Relaxed surfaces of AgAlZn2Te4 (Pmn21)

Miller indices refer to the conventional cell with roughly a = 8.8 Å, b = 7.6 Å, c = 7.2 Å. A slab's termination, or an adsorbate's site, needn't be the most stable one. Unless it was free, the lattice is the bulk crystal's, which may come from another functional.

A (110) slab (4 Ag, 4 Al, 16 Te and 8 Zn atoms), relaxed in r2SCAN:
32
Lattice="7.1962 0 0 0 11.5515 0 0 0 24.7769" pbc="T T F"
Te 0.721 2.652 7.123
Te 4.557 11.347 7.537
Ag 3.294 2.186 7.849
Zn 6.913 0.556 8.2
Te 0.956 6.656 8.515
Al 0.136 4.229 9.094
Te 4.646 4.239 9.139
Zn 3.383 6.484 9.332
Te 1.043 10.553 9.825
Al 3.676 10.748 9.883
Zn 0.069 8.164 10.488
Te 4.606 8.365 10.574
Zn 3.68 3.291 11.429
Te 1.015 3.38 11.419
Ag 0.042 0.773 11.714
Te 4.46 0.791 11.849
Te 0.862 7.434 12.927
Ag 3.64 7.453 13.063
Zn 0.082 4.934 13.348
Te 4.613 4.845 13.358
Te 1.008 11.412 14.202
Zn 3.667 0.062 14.289
Al 0.078 9.029 14.894
Te 4.641 9.223 14.952
Zn 6.981 1.741 15.445
Te 1.048 3.986 15.638
Al 3.734 3.997 15.683
Te 4.555 1.569 16.262
Zn 3.315 7.669 16.577
Ag 6.892 6.039 16.928
Te 0.958 8.429 17.24
Te 4.319 5.573 17.654

A (010) slab (4 Ag, 4 Al, 16 Te and 8 Zn atoms), relaxed in r2SCAN:
32
Lattice="7.1962 0 0 0 8.7662 0 0 0 26.9812" pbc="T T F"
Te 4.457 2.112 7.066
Te 4.457 6.654 7.066
Zn 6.805 2.179 7.986
Zn 6.805 6.587 7.986
Te 1.046 0 8.077
Al 3.714 0 8.387
Ag 3.733 4.383 8.495
Te 0.885 4.383 8.63
Ag 0.025 0 10.69
Te 4.441 0 10.938
Al 0.078 4.383 11.145
Te 4.635 4.383 11.145
Te 0.992 2.196 12.238
Te 0.992 6.57 12.238
Zn 3.662 2.188 12.258
Zn 3.662 6.578 12.258
Zn 0.064 2.195 14.723
Te 4.591 2.187 14.743
Zn 0.064 6.571 14.723
Te 4.591 6.579 14.743
Te 1.037 0 15.837
Al 3.676 0 15.836
Te 0.843 4.383 16.043
Ag 3.623 4.383 16.291
Te 4.483 0 18.351
Ag 0.135 0 18.486
Al 0.115 4.383 18.595
Te 4.644 4.383 18.904
Zn 3.207 2.204 18.995
Zn 3.207 6.562 18.995
Te 0.859 2.271 19.915
Te 0.859 6.495 19.915

A (100) slab (4 Ag, 4 Al, 16 Te and 8 Zn atoms), relaxed in r2SCAN with the first 16 atoms held:
32
Lattice="7.1962 0 0 0 7.5227 0 0 0 29.7994" pbc="T T F"
Te 0.938 2.529 11.583
Zn 7.195 5.006 11.629
Zn 3.597 2.517 11.654
Te 4.536 4.994 11.7
Te 4.386 1.195 13.833
Ag 7.16 1.191 13.833
Te 0.97 6.117 13.833
Al 3.607 6.198 13.833
Zn 3.597 2.517 16.012
Te 4.536 4.994 15.966
Zn 7.195 5.006 16.038
Te 0.938 2.529 16.083
Al 0.009 1.325 18.216
Te 4.568 1.406 18.216
Te 0.788 6.328 18.216
Ag 3.562 6.331 18.216
Te 4.492 5.141 6.806
Te 0.932 2.554 7.283
Zn 6.785 4.746 7.807
Zn 3.419 3.134 7.907
Ag 3.642 6.121 9.252
Al 7.195 1.365 9.425
Te 4.537 1.345 9.462
Te 0.821 6.355 9.475
Te 0.919 2.54 20.345
Zn 3.586 2.46 20.456
Te 4.564 4.943 20.468
Zn 0.056 5.075 20.454
Ag 6.891 0.731 22.035
Al 3.276 6.594 21.96
Te 4.294 1.272 22.695
Te 0.956 5.939 22.754

A (230) slab (10 Ag, 10 Al, 40 Te and 20 Zn atoms), relaxed in r2SCAN:
80
Lattice="7.1962 0 0 0 30.2981 0 0 0 25.3111" pbc="T T F"
Te 4.553 0.456 7.079
Te 0.724 3.333 7.232
Te 0.98 25.887 7.226
Te 4.612 23.315 7.29
Zn 6.901 1.08 7.89
Ag 3.298 2.744 7.858
Al 7.033 23.74 8.023
Zn 3.431 25.491 8.011
Te 4.21 19.332 9.017
Te 4.568 11.763 9.233
Te 1.048 29.524 9.159
Al 3.679 29.71 9.267
Te 0.968 7.013 9.352
Te 0.778 14.654 9.361
Te 1.046 22.024 9.422
Al 0.141 4.523 9.461
Te 4.651 4.53 9.496
Zn 3.85 21.818 9.457
Zn 0.078 27.081 9.475
Te 4.611 27.233 9.477
Ag 6.721 19.703 9.88
Zn 6.922 12.42 10.007
Ag 3.367 14.094 10.001
Zn 3.393 6.701 10.133
Ag 0.047 0.619 11.35
Te 1.044 10.614 11.387
Al 3.679 10.79 11.442
Zn 3.71 18.459 11.398
Te 4.464 0.603 11.494
Zn 3.686 3.143 11.549
Te 1.02 3.234 11.573
Zn 0.078 8.147 11.562
Al 0.098 15.826 11.574
Te 4.642 15.92 11.62
Zn 0.061 23.205 11.64
Te 4.598 23.229 11.566
Te 4.614 8.314 11.708
Te 1.014 18.272 11.673
Te 0.854 25.798 11.656
Ag 3.635 25.843 11.728
Ag 0.037 11.996 13.583
Te 4.612 19.566 13.638
Te 1.016 29.524 13.603
Te 4.618 4.306 13.738
Te 4.452 12.04 13.656
Te 1 14.609 13.745
Zn 3.659 14.634 13.672
Te 1.044 21.919 13.691
Al 3.696 22.013 13.738
Zn 3.676 29.691 13.749
Zn 0.088 4.397 13.762
Te 0.866 6.937 13.817
Zn 0.111 19.379 13.913
Al 0.081 27.049 13.869
Te 4.642 27.225 13.924
Ag 3.645 6.921 13.961
Zn 6.991 0.839 15.178
Ag 6.965 23.744 15.31
Zn 3.324 25.418 15.305
Ag 3.122 18.135 15.431
Te 1.053 3.01 15.815
Al 3.739 3.017 15.85
Te 1.013 10.605 15.834
Zn 3.676 10.757 15.837
Te 4.644 15.815 15.889
Zn 0.252 16.02 15.854
Te 4.566 0.527 15.959
Al 0.081 8.128 16.044
Te 4.376 23.184 15.95
Te 0.97 26.076 16.078
Te 4.646 8.315 16.152
Te 0.612 18.506 16.294
Zn 7.029 12.347 17.3
Al 3.435 14.098 17.288
Zn 3.303 6.46 17.422
Ag 6.896 4.796 17.453
Te 1.014 14.523 18.022
Te 4.322 4.207 18.079
Te 4.578 11.951 18.085
Te 0.955 7.084 18.232
